Relaxed structures: In0.0625Al0.9375As/In0.1875Al0.8125P on GaAs(001)

Each layer is strained to the substrate's lattice, and an alloy is one quasirandom cell.

A superlattice of the two layers (Al42As24In6P24), relaxed in r2SCAN:
96
Lattice="7.9917 0 0 0 7.9917 0 0 0 33.4503" pbc="T T T"
In 0 0 0.697
Al 3.996 0 0.696
Al 0 3.996 0.694
Al 3.996 3.996 0.737
As 1.987 3.996 2.144
As 6.005 3.996 2.144
As 2.096 0 2.217
As 5.896 0 2.217
Al 2.008 2.013 3.592
Al 5.984 2.013 3.592
Al 2.008 5.978 3.592
Al 5.984 5.978 3.592
As 0 1.997 5.004
As 3.996 2.008 5.02
As 0 5.995 5.004
As 3.996 5.983 5.02
Al 0 0 6.433
Al 3.996 0 6.433
Al 0 3.996 6.432
Al 3.996 3.996 6.433
As 2.009 3.996 7.845
As 5.983 3.996 7.845
As 1.998 0 7.86
As 5.994 0 7.86
Al 2.013 2.007 9.273
Al 5.979 2.007 9.273
Al 2.013 5.985 9.273
Al 5.979 5.985 9.273
As 0 2.09 10.647
As 0 5.902 10.647
As 3.996 1.986 10.723
As 3.996 6.006 10.723
Al 3.996 3.996 12.13
In 0 0 12.18
Al 3.996 0 12.176
Al 0 3.996 12.159
As 2.015 3.996 13.569
As 5.977 3.996 13.569
As 2.097 0 13.704
As 5.895 0 13.704
Al 2.029 2.036 15.05
Al 5.963 2.036 15.05
Al 2.029 5.955 15.05
Al 5.963 5.955 15.05
As 0 2.105 16.411
As 0 5.887 16.411
As 3.996 2.019 16.511
As 3.996 5.973 16.511
In 0 0 17.932
Al 3.996 0 17.914
Al 3.996 3.996 17.946
Al 0 3.996 17.951
P 2.115 0 19.343
P 5.877 0 19.343
P 2.014 3.996 19.278
P 5.978 3.996 19.278
Al 2.048 2.009 20.623
Al 5.944 2.009 20.623
Al 2.048 5.983 20.623
Al 5.944 5.983 20.623
P 0 1.995 21.823
P 0 5.996 21.823
P 3.996 2.007 22.028
P 3.996 5.984 22.028
In 0 0 23.363
Al 3.996 0 23.37
In 0 3.996 23.361
Al 3.996 3.996 23.363
P 2.096 0 24.802
P 5.896 0 24.802
P 2.109 3.996 24.784
P 5.883 3.996 24.784
Al 2.046 2.009 26.099
Al 5.946 2.009 26.099
Al 2.046 5.983 26.099
Al 5.946 5.983 26.099
P 0 2.091 27.333
P 0 5.901 27.333
P 3.996 1.987 27.483
P 3.996 6.004 27.483
In 0 0 28.779
Al 3.996 0 28.823
Al 0 3.996 28.755
Al 3.996 3.996 28.776
P 2.006 3.996 30.091
P 5.985 3.996 30.091
P 2.087 0 30.227
P 5.904 0 30.227
Al 2.026 2.036 31.469
Al 5.966 2.036 31.469
Al 2.026 5.956 31.469
Al 5.966 5.956 31.469
P 0 2.1 32.723
P 0 5.892 32.723
P 3.996 2.022 32.839
P 3.996 5.97 32.839
